Relaxed structures from a DFT study of N,N'-diisopropylformamidine adsorbed on bare Cu(111)

They can include metastable forms and reference structures, such as a clean host or a free molecule. Learned potentials proposed many of the starting structures, and made any amorphous part.

A slab (C7Cu108H16N2), relaxed in r2SCAN+rVV10 with the first 54 atoms held:
133
Lattice="13.0813 0 0 -6.5407 11.3288 0 0 0 30" pbc="T T F"
Cu 2.907 0 5
Cu 7.267 0 5
Cu 11.628 0 5
Cu 0.727 1.259 5
Cu 5.087 1.259 5
Cu 9.448 1.259 5
Cu -1.454 2.518 5
Cu 2.907 2.518 5
Cu 7.267 2.518 5
Cu 0.727 3.776 5
Cu 5.087 3.776 5
Cu 9.448 3.776 5
Cu -1.454 5.035 5
Cu 2.907 5.035 5
Cu 7.267 5.035 5
Cu -3.634 6.294 5
Cu 0.727 6.294 5
Cu 5.087 6.294 5
Cu -1.454 7.553 5
Cu 2.907 7.553 5
Cu 7.267 7.553 5
Cu -3.634 8.811 5
Cu 0.727 8.811 5
Cu 5.087 8.811 5
Cu -5.814 10.07 5
Cu -1.454 10.07 5
Cu 2.907 10.07 5
Cu 1.454 0 7.056
Cu 5.814 0 7.056
Cu 10.174 0 7.056
Cu -0.727 1.259 7.056
Cu 3.634 1.259 7.056
Cu 7.994 1.259 7.056
Cu 1.454 2.518 7.056
Cu 5.814 2.518 7.056
Cu 10.174 2.518 7.056
Cu -0.727 3.776 7.056
Cu 3.634 3.776 7.056
Cu 7.994 3.776 7.056
Cu -2.907 5.035 7.056
Cu 1.454 5.035 7.056
Cu 5.814 5.035 7.056
Cu -0.727 6.294 7.056
Cu 3.634 6.294 7.056
Cu 7.994 6.294 7.056
Cu -2.907 7.553 7.056
Cu 1.454 7.553 7.056
Cu 5.814 7.553 7.056
Cu -5.087 8.811 7.056
Cu -0.727 8.811 7.056
Cu 3.634 8.811 7.056
Cu -2.907 10.07 7.056
Cu 1.454 10.07 7.056
Cu 5.814 10.07 7.056
Cu 2.176 1.242 9.097
Cu 6.531 1.245 9.084
Cu 10.897 1.245 9.098
Cu -0.007 2.501 9.098
Cu 4.363 2.527 9.143
Cu 8.72 2.508 9.084
Cu 2.172 3.759 9.096
Cu 6.505 3.767 9.14
Cu 10.898 3.763 9.099
Cu -0.008 5.022 9.099
Cu 4.365 5.002 9.14
Cu 8.712 5.019 9.098
Cu -2.189 6.279 9.1
Cu 2.172 6.286 9.088
Cu 6.538 6.281 9.095
Cu -0.01 7.54 9.097
Cu 4.35 7.54 9.092
Cu 8.714 7.538 9.1
Cu -2.191 8.796 9.099
Cu 2.169 8.805 9.095
Cu 6.533 8.798 9.1
Cu -4.371 10.052 9.099
Cu -0.012 10.054 9.095
Cu 4.353 10.057 9.099
Cu -2.194 11.313 9.089
Cu 2.175 11.317 9.095
Cu 6.535 11.314 9.1
Cu 0.71 1.234 11.142
Cu 5.08 1.204 11.105
Cu 9.446 1.235 11.135
Cu 2.873 2.485 11.13
Cu 7.286 2.483 11.086
Cu 11.617 2.497 11.14
Cu 0.704 3.755 11.137
Cu 9.442 3.757 11.134
Cu -1.466 5.015 11.142
Cu 2.861 5.032 11.094
Cu 7.271 5.028 11.136
Cu 0.704 6.282 11.138
Cu 5.091 6.304 11.106
Cu 9.44 6.275 11.143
Cu -1.468 7.533 11.139
Cu 2.892 7.545 11.124
Cu 7.263 7.54 11.142
Cu -3.646 8.791 11.142
Cu 0.714 8.792 11.138
Cu 5.076 8.8 11.142
Cu -1.467 10.04 11.138
Cu 7.257 10.05 11.142
Cu 2.896 10.051 11.14
Cu -3.647 11.302 11.138
Cu 0.721 11.299 11.123
Cu 5.078 11.308 11.14
Cu 5.083 3.732 11.389
H 6.475 1.809 13.075
H 3.477 5.3 13.065
N 4.886 3.821 13.389
C 3.948 4.829 13.948
H 0.816 10.926 13.938
H 9.015 1.558 13.983
N 6.341 2.106 14.048
H 5.456 6.372 14.053
H 2.342 3.402 14.169
C 5.524 3.126 14.282
C 4.675 5.942 14.686
C 2.826 4.19 14.752
H 3.974 6.737 14.949
C 0.445 11.253 14.916
C 8.607 1.858 14.953
H 8.709 2.941 15.041
H 2.073 4.941 15.002
H -0.601 10.955 14.995
C 7.147 1.431 15.061
H 5.397 3.353 15.342
H 5.137 5.582 15.609
H 9.203 1.381 15.733
H 3.191 3.756 15.686
H 1.023 10.733 15.681
H 6.745 1.75 16.029

A slab (C7Cu108H16N2), relaxed in r2SCAN+rVV10 with the first 54 atoms held:
133
Lattice="13.0813 0 0 -6.5407 11.3288 0 0 0 30" pbc="T T F"
Cu 2.907 0 5
Cu 7.267 0 5
Cu 11.628 0 5
Cu 0.727 1.259 5
Cu 5.087 1.259 5
Cu 9.448 1.259 5
Cu -1.454 2.518 5
Cu 2.907 2.518 5
Cu 7.267 2.518 5
Cu 0.727 3.776 5
Cu 5.087 3.776 5
Cu 9.448 3.776 5
Cu -1.454 5.035 5
Cu 2.907 5.035 5
Cu 7.267 5.035 5
Cu -3.634 6.294 5
Cu 0.727 6.294 5
Cu 5.087 6.294 5
Cu -1.454 7.553 5
Cu 2.907 7.553 5
Cu 7.267 7.553 5
Cu -3.634 8.811 5
Cu 0.727 8.811 5
Cu 5.087 8.811 5
Cu -5.814 10.07 5
Cu -1.454 10.07 5
Cu 2.907 10.07 5
Cu 1.454 0 7.056
Cu 5.814 0 7.056
Cu 10.174 0 7.056
Cu -0.727 1.259 7.056
Cu 3.634 1.259 7.056
Cu 7.994 1.259 7.056
Cu 1.454 2.518 7.056
Cu 5.814 2.518 7.056
Cu 10.174 2.518 7.056
Cu -0.727 3.776 7.056
Cu 3.634 3.776 7.056
Cu 7.994 3.776 7.056
Cu -2.907 5.035 7.056
Cu 1.454 5.035 7.056
Cu 5.814 5.035 7.056
Cu -0.727 6.294 7.056
Cu 3.634 6.294 7.056
Cu 7.994 6.294 7.056
Cu -2.907 7.553 7.056
Cu 1.454 7.553 7.056
Cu 5.814 7.553 7.056
Cu -5.087 8.811 7.056
Cu -0.727 8.811 7.056
Cu 3.634 8.811 7.056
Cu -2.907 10.07 7.056
Cu 1.454 10.07 7.056
Cu 5.814 10.07 7.056
Cu 2.175 1.248 9.098
Cu 6.534 1.246 9.098
Cu 10.889 1.242 9.087
Cu -0.005 2.506 9.096
Cu 4.354 2.506 9.101
Cu 8.716 2.501 9.092
Cu -2.176 3.784 9.143
Cu 2.174 3.767 9.097
Cu 6.534 3.762 9.1
Cu -0.031 5.021 9.14
Cu 4.358 5.022 9.099
Cu 8.711 5.024 9.093
Cu -2.178 6.254 9.139
Cu 2.178 6.278 9.091
Cu 6.534 6.283 9.1
Cu -0.005 7.539 9.085
Cu 4.355 7.538 9.099
Cu 8.717 7.539 9.097
Cu -2.194 8.804 9.083
Cu 2.176 8.797 9.096
Cu 6.535 8.799 9.101
Cu -4.371 10.062 9.099
Cu -0.009 10.058 9.095
Cu 4.352 10.055 9.097
Cu -2.189 11.319 9.097
Cu 2.169 11.31 9.095
Cu 6.532 11.316 9.098
Cu 0.723 1.23 11.137
Cu 5.078 1.24 11.14
Cu 9.429 1.231 11.127
Cu 2.903 2.495 11.143
Cu 7.251 2.493 11.141
Cu 11.621 2.461 11.095
Cu 0.74 3.744 11.128
Cu 5.078 3.757 11.141
Cu 9.405 3.755 11.108
Cu 2.904 5.018 11.136
Cu 7.248 5.017 11.14
Cu 0.744 6.297 11.108
Cu 5.077 6.275 11.141
Cu 9.419 6.28 11.131
Cu 2.905 7.538 11.142
Cu 7.254 7.536 11.142
Cu -1.467 7.567 11.084
Cu -3.648 8.797 11.132
Cu 0.721 8.802 11.128
Cu 5.077 8.791 11.139
Cu -1.465 10.062 11.133
Cu 2.896 10.051 11.14
Cu 7.257 10.051 11.142
Cu -3.643 11.31 11.14
Cu 0.715 11.31 11.141
Cu 5.075 11.296 11.137
Cu -1.443 5.036 11.388
H 11.213 2.832 13.068
H -0.574 7.251 13.097
N -1.438 4.831 13.391
C -1.762 3.493 13.949
H -2.174 9.36 13.925
H 0.388 9.41 13.897
H 9.193 3.872 14.004
N -0.813 6.99 14.059
H 0.314 2.967 14.214
C -1.251 5.756 14.283
C 9.973 3.471 14.657
C -0.621 2.929 14.779
H 9.705 2.446 14.917
C -2.139 8.878 14.907
C 0.384 8.938 14.885
H -0.823 1.887 15.034
C -0.853 8.068 15.046
H -3.02 8.241 14.999
H 1.298 8.352 14.983
H -1.433 5.541 15.338
H 9.988 4.059 15.579
H 0.389 9.733 15.631
H -0.485 3.485 15.711
H -2.186 9.658 15.67
H -0.834 7.582 16.028

A slab (C7Cu108H16N2), relaxed in r2SCAN+rVV10 with the first 54 atoms held:
133
Lattice="13.0813 0 0 -6.5407 11.3288 0 0 0 30" pbc="T T F"
Cu 2.907 0 5
Cu 7.267 0 5
Cu 11.628 0 5
Cu 0.727 1.259 5
Cu 5.087 1.259 5
Cu 9.448 1.259 5
Cu -1.454 2.518 5
Cu 2.907 2.518 5
Cu 7.267 2.518 5
Cu 0.727 3.776 5
Cu 5.087 3.776 5
Cu 9.448 3.776 5
Cu -1.454 5.035 5
Cu 2.907 5.035 5
Cu 7.267 5.035 5
Cu -3.634 6.294 5
Cu 0.727 6.294 5
Cu 5.087 6.294 5
Cu -1.454 7.553 5
Cu 2.907 7.553 5
Cu 7.267 7.553 5
Cu -3.634 8.811 5
Cu 0.727 8.811 5
Cu 5.087 8.811 5
Cu -5.814 10.07 5
Cu -1.454 10.07 5
Cu 2.907 10.07 5
Cu 1.454 0 7.056
Cu 5.814 0 7.056
Cu 10.174 0 7.056
Cu -0.727 1.259 7.056
Cu 3.634 1.259 7.056
Cu 7.994 1.259 7.056
Cu 1.454 2.518 7.056
Cu 5.814 2.518 7.056
Cu 10.174 2.518 7.056
Cu -0.727 3.776 7.056
Cu 3.634 3.776 7.056
Cu 7.994 3.776 7.056
Cu -2.907 5.035 7.056
Cu 1.454 5.035 7.056
Cu 5.814 5.035 7.056
Cu -0.727 6.294 7.056
Cu 3.634 6.294 7.056
Cu 7.994 6.294 7.056
Cu -2.907 7.553 7.056
Cu 1.454 7.553 7.056
Cu 5.814 7.553 7.056
Cu -5.087 8.811 7.056
Cu -0.727 8.811 7.056
Cu 3.634 8.811 7.056
Cu -2.907 10.07 7.056
Cu 1.454 10.07 7.056
Cu 5.814 10.07 7.056
Cu 2.17 1.249 9.086
Cu 6.535 1.244 9.1
Cu 10.892 1.247 9.099
Cu -0.012 2.511 9.095
Cu 4.352 2.504 9.1
Cu 8.711 2.502 9.099
Cu 2.172 3.764 9.1
Cu 6.531 3.759 9.099
Cu 10.89 3.761 9.096
Cu -0.005 5.023 9.097
Cu 4.355 5.021 9.099
Cu 8.707 5.019 9.089
Cu -2.189 6.279 9.089
Cu 2.176 6.28 9.099
Cu 6.537 6.278 9.097
Cu -0.003 7.542 9.091
Cu 4.352 7.535 9.099
Cu -4.356 7.565 9.147
Cu -2.211 8.801 9.145
Cu 2.178 8.798 9.099
Cu 6.531 8.791 9.091
Cu -4.355 10.038 9.13
Cu -0.007 10.054 9.098
Cu 4.354 10.057 9.1
Cu -2.182 11.316 9.094
Cu 2.173 11.314 9.1
Cu 6.532 11.321 9.083
Cu 2.905 0.017 11.099
Cu 0.711 1.246 11.121
Cu 5.082 1.248 11.141
Cu 9.435 1.238 11.14
Cu 2.895 2.506 11.142
Cu 7.257 2.498 11.142
Cu 11.616 2.495 11.142
Cu 9.435 3.747 11.139
Cu 0.717 3.754 11.142
Cu 5.077 3.756 11.141
Cu -1.458 4.998 11.127
Cu 2.899 5.014 11.139
Cu 7.253 5.01 11.138
Cu 9.433 6.242 11.102
Cu 0.728 6.267 11.139
Cu 5.074 6.27 11.142
Cu -1.434 7.509 11.099
Cu 2.898 7.532 11.141
Cu 7.238 7.526 11.134
Cu 0.723 8.791 11.136
Cu 5.067 8.788 11.138
Cu 2.896 10.049 11.142
Cu -1.444 10.069 11.134
Cu 7.22 10.057 11.084
Cu 0.723 11.312 11.144
Cu 5.068 11.314 11.139
Cu -3.648 8.815 11.381
H -4.952 10.779 12.983
H -2.195 7.149 13.097
N -3.526 8.702 13.383
C -2.659 7.649 13.967
N -4.904 10.494 13.967
H 8.828 6.192 14.055
H 5.508 10.143 14.09
H -0.984 8.989 14.213
C -4.176 9.42 14.25
H 0.457 0.769 14.363
C -3.46 6.582 14.698
C -1.526 8.237 14.793
C -5.834 11.165 14.879
H -2.808 5.751 14.976
H -0.822 7.452 15.077
C 5.973 10.348 15.057
H -4.128 9.167 15.309
H 6.194 9.392 15.539
H -3.915 6.97 15.613
H -1.896 8.707 15.708
H 5.254 10.887 15.677
H 2.298 0.731 16.046
C 1.37 0.182 16.206
H 0.697 0.802 16.798
H -4.953 10.617 16.794

A slab (C7Cu108H16N2), relaxed in r2SCAN+rVV10 with the first 54 atoms held:
133
Lattice="13.0813 0 0 -6.5407 11.3288 0 0 0 30" pbc="T T F"
Cu 2.907 0 5
Cu 7.267 0 5
Cu 11.628 0 5
Cu 0.727 1.259 5
Cu 5.087 1.259 5
Cu 9.448 1.259 5
Cu -1.454 2.518 5
Cu 2.907 2.518 5
Cu 7.267 2.518 5
Cu 0.727 3.776 5
Cu 5.087 3.776 5
Cu 9.448 3.776 5
Cu -1.454 5.035 5
Cu 2.907 5.035 5
Cu 7.267 5.035 5
Cu -3.634 6.294 5
Cu 0.727 6.294 5
Cu 5.087 6.294 5
Cu -1.454 7.553 5
Cu 2.907 7.553 5
Cu 7.267 7.553 5
Cu -3.634 8.811 5
Cu 0.727 8.811 5
Cu 5.087 8.811 5
Cu -5.814 10.07 5
Cu -1.454 10.07 5
Cu 2.907 10.07 5
Cu 1.454 0 7.056
Cu 5.814 0 7.056
Cu 10.174 0 7.056
Cu -0.727 1.259 7.056
Cu 3.634 1.259 7.056
Cu 7.994 1.259 7.056
Cu 1.454 2.518 7.056
Cu 5.814 2.518 7.056
Cu 10.174 2.518 7.056
Cu -0.727 3.776 7.056
Cu 3.634 3.776 7.056
Cu 7.994 3.776 7.056
Cu -2.907 5.035 7.056
Cu 1.454 5.035 7.056
Cu 5.814 5.035 7.056
Cu -0.727 6.294 7.056
Cu 3.634 6.294 7.056
Cu 7.994 6.294 7.056
Cu -2.907 7.553 7.056
Cu 1.454 7.553 7.056
Cu 5.814 7.553 7.056
Cu -5.087 8.811 7.056
Cu -0.727 8.811 7.056
Cu 3.634 8.811 7.056
Cu -2.907 10.07 7.056
Cu 1.454 10.07 7.056
Cu 5.814 10.07 7.056
Cu 2.176 1.246 9.099
Cu 6.533 1.242 9.097
Cu 10.889 1.242 9.094
Cu -0.008 2.502 9.098
Cu 4.358 2.504 9.097
Cu 8.714 2.503 9.097
Cu -2.181 3.778 9.134
Cu 2.177 3.765 9.093
Cu 6.534 3.761 9.097
Cu -0.023 5.024 9.123
Cu 4.357 5.022 9.097
Cu 8.712 5.022 9.097
Cu -2.18 6.269 9.128
Cu 2.177 6.28 9.09
Cu 6.532 6.284 9.096
Cu -0.008 7.544 9.09
Cu 4.351 7.538 9.099
Cu 8.713 7.544 9.093
Cu -2.19 8.8 9.094
Cu 2.171 8.796 9.1
Cu 6.531 8.8 9.097
Cu -4.369 10.06 9.097
Cu -0.008 10.056 9.1
Cu 4.349 10.054 9.098
Cu -2.187 11.315 9.099
Cu 2.17 11.311 9.097
Cu 6.531 11.315 9.1
Cu 0.728 1.228 11.132
Cu 5.077 1.236 11.139
Cu 9.43 1.231 11.134
Cu 2.908 2.496 11.134
Cu 7.246 2.492 11.133
Cu 11.611 2.472 11.118
Cu 0.735 3.75 11.104
Cu 5.075 3.757 11.139
Cu 9.415 3.751 11.129
Cu 2.9 5.02 11.133
Cu 7.241 5.019 11.126
Cu 0.733 6.298 11.109
Cu 5.073 6.276 11.141
Cu 9.42 6.288 11.118
Cu 2.899 7.536 11.142
Cu 7.25 7.537 11.137
Cu -1.458 7.552 11.125
Cu -3.646 8.797 11.133
Cu 0.717 8.796 11.145
Cu 5.074 8.79 11.137
Cu 2.893 10.048 11.14
Cu 7.258 10.045 11.136
Cu -1.464 10.054 11.142
Cu -3.64 11.305 11.139
Cu 0.714 11.307 11.14
Cu 5.072 11.298 11.134
Cu -1.478 5.019 11.281
H 0.61 3.921 13.275
H 9.124 4.549 13.345
H 0.771 1.625 13.463
N -1.186 4.931 13.637
H -0.621 5.774 13.555
H -3.074 6.891 13.661
H 11.758 0.281 13.755
C -0.368 3.806 13.788
H 9.9 3.174 14.178
C 9.601 4.216 14.279
C 0.216 1.644 14.429
N -0.711 2.771 14.424
H 6.625 10.815 14.476
C 12.506 0.353 14.551
C -2.298 5.109 14.608
C -2.688 6.574 14.637
H -1.842 7.218 14.891
H 8.85 4.29 15.068
H 1.83 2.7 15.419
H -3.474 6.737 15.374
H 11.982 0.321 15.509
H 1.905 0.938 15.574
C 1.232 1.797 15.553
H -1.905 4.807 15.587
H 0.719 1.861 16.516

The free adsorbate (C7H16N2), relaxed in r2SCAN+rVV10:
25
C7H16N2
C -3.14 1.677 -0.561
C -1.623 1.849 -0.597
C -1.138 2.604 0.637
N -1.024 0.547 -0.85
C -0.21 0.038 -0.02
N 0.282 -1.232 -0.161
C 1.563 -1.607 0.423
C 1.644 -3.122 0.525
C 2.744 -1.031 -0.355
H -3.429 1.086 0.312
H -3.643 2.645 -0.505
H -3.482 1.152 -1.452
H -1.386 2.462 -1.477
H -0.058 2.767 0.619
H -1.62 3.582 0.68
H -1.391 2.071 1.557
H 0.146 0.529 0.894
H 0.068 -1.65 -1.058
H 1.57 -1.186 1.435
H 1.602 -3.572 -0.471
H 0.817 -3.518 1.113
H 2.584 -3.429 0.986
H 3.692 -1.282 0.125
H 2.761 -1.435 -1.371
H 2.67 0.055 -0.426

A slab (C7Cu108H16N2), relaxed in rev-vdW-DF2 with the first 54 atoms held:
133
Lattice="13.2553 0 0 -6.6277 11.4794 0 0 0 30.399" pbc="T T F"
Cu 2.946 0 5.066
Cu 7.364 0 5.066
Cu 11.783 0 5.066
Cu 0.737 1.276 5.066
Cu 5.155 1.276 5.066
Cu 9.574 1.276 5.066
Cu -1.473 2.551 5.066
Cu 2.946 2.551 5.066
Cu 7.364 2.551 5.066
Cu 0.737 3.826 5.066
Cu 5.155 3.826 5.066
Cu 9.574 3.826 5.066
Cu -1.473 5.102 5.066
Cu 2.946 5.102 5.066
Cu 7.364 5.102 5.066
Cu -3.682 6.378 5.066
Cu 0.737 6.378 5.066
Cu 5.155 6.378 5.066
Cu -1.473 7.654 5.066
Cu 2.946 7.654 5.066
Cu 7.364 7.654 5.066
Cu -3.682 8.928 5.066
Cu 0.737 8.928 5.066
Cu 5.155 8.928 5.066
Cu -5.891 10.204 5.066
Cu -1.473 10.204 5.066
Cu 2.946 10.204 5.066
Cu 1.473 0 7.15
Cu 5.891 0 7.15
Cu 10.309 0 7.15
Cu -0.737 1.276 7.15
Cu 3.682 1.276 7.15
Cu 8.1 1.276 7.15
Cu 1.473 2.551 7.15
Cu 5.891 2.551 7.15
Cu 10.309 2.551 7.15
Cu -0.737 3.826 7.15
Cu 3.682 3.826 7.15
Cu 8.1 3.826 7.15
Cu -2.946 5.102 7.15
Cu 1.473 5.102 7.15
Cu 5.891 5.102 7.15
Cu -0.737 6.378 7.15
Cu 3.682 6.378 7.15
Cu 8.1 6.378 7.15
Cu -2.946 7.654 7.15
Cu 1.473 7.654 7.15
Cu 5.891 7.654 7.15
Cu -5.155 8.928 7.15
Cu -0.737 8.928 7.15
Cu 3.682 8.928 7.15
Cu -2.946 10.204 7.15
Cu 1.473 10.204 7.15
Cu 5.891 10.204 7.15
Cu 2.204 1.256 9.216
Cu 6.614 1.257 9.203
Cu 11.04 1.258 9.216
Cu -0.008 2.531 9.217
Cu 8.835 2.538 9.201
Cu 2.199 3.804 9.213
Cu 11.042 3.81 9.218
Cu -0.009 5.085 9.218
Cu 8.826 5.082 9.216
Cu -2.22 6.359 9.22
Cu 2.199 6.366 9.205
Cu 6.624 6.362 9.212
Cu -0.012 7.636 9.217
Cu 4.406 7.637 9.209
Cu 8.829 7.635 9.219
Cu -2.221 8.911 9.219
Cu 2.196 8.917 9.214
Cu 6.618 8.911 9.219
Cu -4.43 10.184 9.219
Cu -0.013 10.184 9.215
Cu 4.41 10.187 9.218
Cu -2.224 11.462 9.21
Cu 2.201 11.463 9.214
Cu 6.62 11.461 9.219
Cu 4.422 2.559 9.27
Cu 6.589 3.815 9.26
Cu 4.422 5.062 9.259
Cu 7.379 2.51 11.227
Cu 2.898 5.09 11.237
Cu 5.155 6.38 11.248
Cu 0.718 1.245 11.292
Cu 5.147 1.219 11.263
Cu 9.569 1.246 11.281
Cu 2.911 2.515 11.28
Cu 11.769 2.524 11.289
Cu 0.713 3.799 11.287
Cu 9.564 3.8 11.281
Cu -1.488 5.075 11.291
Cu 7.364 5.089 11.283
Cu 0.712 6.358 11.288
Cu 9.563 6.352 11.293
Cu -1.49 7.627 11.289
Cu 2.928 7.637 11.274
Cu 7.356 7.634 11.291
Cu -3.696 8.902 11.291
Cu 0.721 8.903 11.289
Cu 5.14 8.91 11.29
Cu -1.488 10.169 11.29
Cu 2.931 10.179 11.288
Cu 7.351 10.178 11.292
Cu -3.697 11.449 11.289
Cu 0.727 11.446 11.274
Cu 5.142 11.453 11.289
Cu 5.152 3.778 11.578
H 6.645 1.915 13.3
H 3.559 5.364 13.27
N 5.016 3.922 13.6
H 1.405 11.457 14.12
H 9.296 2.248 14.172
C 4.059 4.919 14.158
H 5.533 6.516 14.221
N 6.539 2.251 14.272
H 2.488 3.445 14.428
C 5.714 3.278 14.493
C 4.767 6.068 14.873
C 2.966 4.259 14.994
C 7.619 0.227 15.112
H 4.04 6.851 15.136
C 8.837 2.451 15.154
H 0.018 11.207 15.211
C 7.486 1.739 15.268
H 8.721 3.54 15.255
H 2.191 4.996 15.253
H 5.635 3.555 15.556
H 5.255 5.736 15.804
H 9.527 2.097 15.934
H 3.365 3.843 15.933
H 1.678 11.304 15.869
H 7.042 1.964 16.255

A slab (C7Cu108H16N2), relaxed in vdW-DF2 with the first 54 atoms held:
133
Lattice="13.7917 0 0 -6.8958 11.9439 0 0 0 31.629" pbc="T T F"
Cu 3.065 0 5.271
Cu 7.662 0 5.271
Cu 12.259 0 5.271
Cu 0.766 1.327 5.271
Cu 5.363 1.327 5.271
Cu 9.961 1.327 5.271
Cu -1.533 2.655 5.271
Cu 3.065 2.655 5.271
Cu 7.662 2.655 5.271
Cu 0.767 3.981 5.271
Cu 5.363 3.981 5.271
Cu 9.961 3.981 5.271
Cu -1.533 5.308 5.271
Cu 3.065 5.308 5.271
Cu 7.662 5.308 5.271
Cu -3.831 6.636 5.271
Cu 0.766 6.636 5.271
Cu 5.363 6.636 5.271
Cu -1.533 7.963 5.271
Cu 3.065 7.963 5.271
Cu 7.662 7.963 5.271
Cu -3.831 9.289 5.271
Cu 0.767 9.289 5.271
Cu 5.363 9.289 5.271
Cu -6.13 10.617 5.271
Cu -1.533 10.617 5.271
Cu 3.065 10.617 5.271
Cu 1.533 0 7.439
Cu 6.13 0 7.439
Cu 10.726 0 7.439
Cu -0.766 1.327 7.439
Cu 3.831 1.327 7.439
Cu 8.428 1.327 7.439
Cu 1.533 2.655 7.439
Cu 6.13 2.655 7.439
Cu 10.726 2.655 7.439
Cu -0.766 3.981 7.439
Cu 3.831 3.981 7.439
Cu 8.428 3.981 7.439
Cu -3.065 5.308 7.439
Cu 1.533 5.308 7.439
Cu 6.13 5.308 7.439
Cu -0.767 6.636 7.439
Cu 3.831 6.636 7.439
Cu 8.428 6.636 7.439
Cu -3.065 7.963 7.439
Cu 1.533 7.963 7.439
Cu 6.13 7.963 7.439
Cu -5.363 9.289 7.439
Cu -0.767 9.289 7.439
Cu 3.831 9.289 7.439
Cu -3.065 10.617 7.439
Cu 1.533 10.617 7.439
Cu 6.13 10.617 7.439
Cu 2.287 1.294 9.581
Cu 6.871 1.295 9.568
Cu 11.481 1.298 9.586
Cu -0.015 2.623 9.587
Cu 9.188 2.63 9.562
Cu 2.284 3.946 9.578
Cu 6.843 3.962 9.631
Cu 11.483 3.954 9.588
Cu -0.015 5.281 9.587
Cu 4.596 5.255 9.637
Cu 9.177 5.277 9.582
Cu -2.315 6.607 9.59
Cu 2.281 6.616 9.571
Cu 6.883 6.608 9.581
Cu -0.019 7.936 9.588
Cu 4.578 7.935 9.58
Cu 9.179 7.933 9.59
Cu -2.317 9.262 9.589
Cu 2.279 9.267 9.586
Cu 6.879 9.261 9.59
Cu -4.615 10.586 9.591
Cu -0.02 10.587 9.587
Cu 4.581 10.588 9.589
Cu -2.321 11.918 9.583
Cu 2.282 11.917 9.584
Cu 6.881 11.914 9.59
Cu 4.6 2.658 9.658
Cu 5.347 1.256 11.733
Cu 9.944 1.281 11.739
Cu 3.016 2.597 11.727
Cu 7.663 2.594 11.66
Cu 0.731 3.936 11.746
Cu 9.94 3.936 11.739
Cu 3.001 5.282 11.678
Cu 7.654 5.279 11.732
Cu 0.729 6.601 11.747
Cu 5.353 6.62 11.714
Cu 3.038 7.928 11.737
Cu -3.856 11.898 11.75
Cu 0.745 11.896 11.74
Cu 0.736 1.28 11.753
Cu 12.234 2.611 11.753
Cu -1.559 5.264 11.753
Cu 9.941 6.593 11.753
Cu -1.56 7.92 11.75
Cu 7.644 7.925 11.754
Cu -3.856 9.247 11.753
Cu 0.742 9.249 11.752
Cu 5.338 9.254 11.753
Cu -1.557 10.567 11.752
Cu 3.039 10.575 11.75
Cu 7.638 10.574 11.753
Cu 5.339 11.901 11.751
Cu 5.36 3.914 12.153
H 3.469 5.176 13.919
H 7.265 2.529 13.96
N 5.19 4.063 14.266
H 9.07 0.903 14.781
H 9.758 3.443 14.823
C 4.02 4.847 14.807
N 7.059 2.77 14.93
H 5.13 6.719 14.93
H 2.769 3.081 15.047
C 6.011 3.589 15.161
C 3.062 3.96 15.625
C 4.46 6.122 15.554
C 8.619 1.051 15.767
C 9.276 3.524 15.801
H 3.585 6.731 15.794
H 7.796 0.343 15.876
C 8.126 2.501 15.926
H 2.158 4.521 15.878
H 8.903 4.545 15.912
H 5.874 3.821 16.219
H 9.378 0.828 16.519
H 4.974 5.89 16.491
H 10.03 3.344 16.57
H 3.523 3.622 16.558
H 7.655 2.612 16.908

The free adsorbate (C7H16N2), relaxed in rev-vdW-DF2:
25
C7H16N2
C 2.986 1.079 -0.367
C 2.252 -0.249 -0.163
C 2.712 -0.94 1.121
N 0.821 -0.004 -0.09
C 0.083 -0.518 -1
N -1.265 -0.305 -1.084
C -2.013 0.401 -0.046
C -3.346 0.865 -0.622
C -2.194 -0.46 1.207
H 2.758 1.763 0.463
H 4.075 0.924 -0.405
H 2.668 1.561 -1.302
H 2.492 -0.914 -1.024
H 2.198 -1.903 1.252
H 3.797 -1.124 1.102
H 2.478 -0.308 1.991
H 0.481 -1.159 -1.812
H -1.788 -0.901 -1.717
H -1.4 1.277 0.222
H -3.959 0.002 -0.933
H -3.197 1.516 -1.494
H -3.919 1.42 0.133
H -2.699 0.112 2
H -2.806 -1.347 0.981
H -1.218 -0.788 1.586

The free adsorbate (C7H16N2), relaxed in vdW-DF2:
25
C7H16N2
C 3.032 1.082 -0.379
C 2.28 -0.248 -0.169
C 2.724 -0.944 1.133
N 0.834 0.015 -0.107
C 0.089 -0.506 -1.009
N -1.269 -0.281 -1.101
C -2.037 0.412 -0.042
C -3.385 0.867 -0.622
C -2.212 -0.47 1.213
H 2.809 1.771 0.439
H 4.112 0.915 -0.41
H 2.727 1.554 -1.315
H 2.515 -0.916 -1.017
H 2.202 -1.895 1.26
H 3.799 -1.138 1.123
H 2.492 -0.311 1.994
H 0.473 -1.153 -1.81
H -1.786 -0.916 -1.694
H -1.443 1.287 0.232
H -3.98 0.006 -0.946
H -3.24 1.527 -1.48
H -3.963 1.402 0.133
H -2.725 0.087 2.002
H -2.809 -1.357 0.978
H -1.241 -0.788 1.593
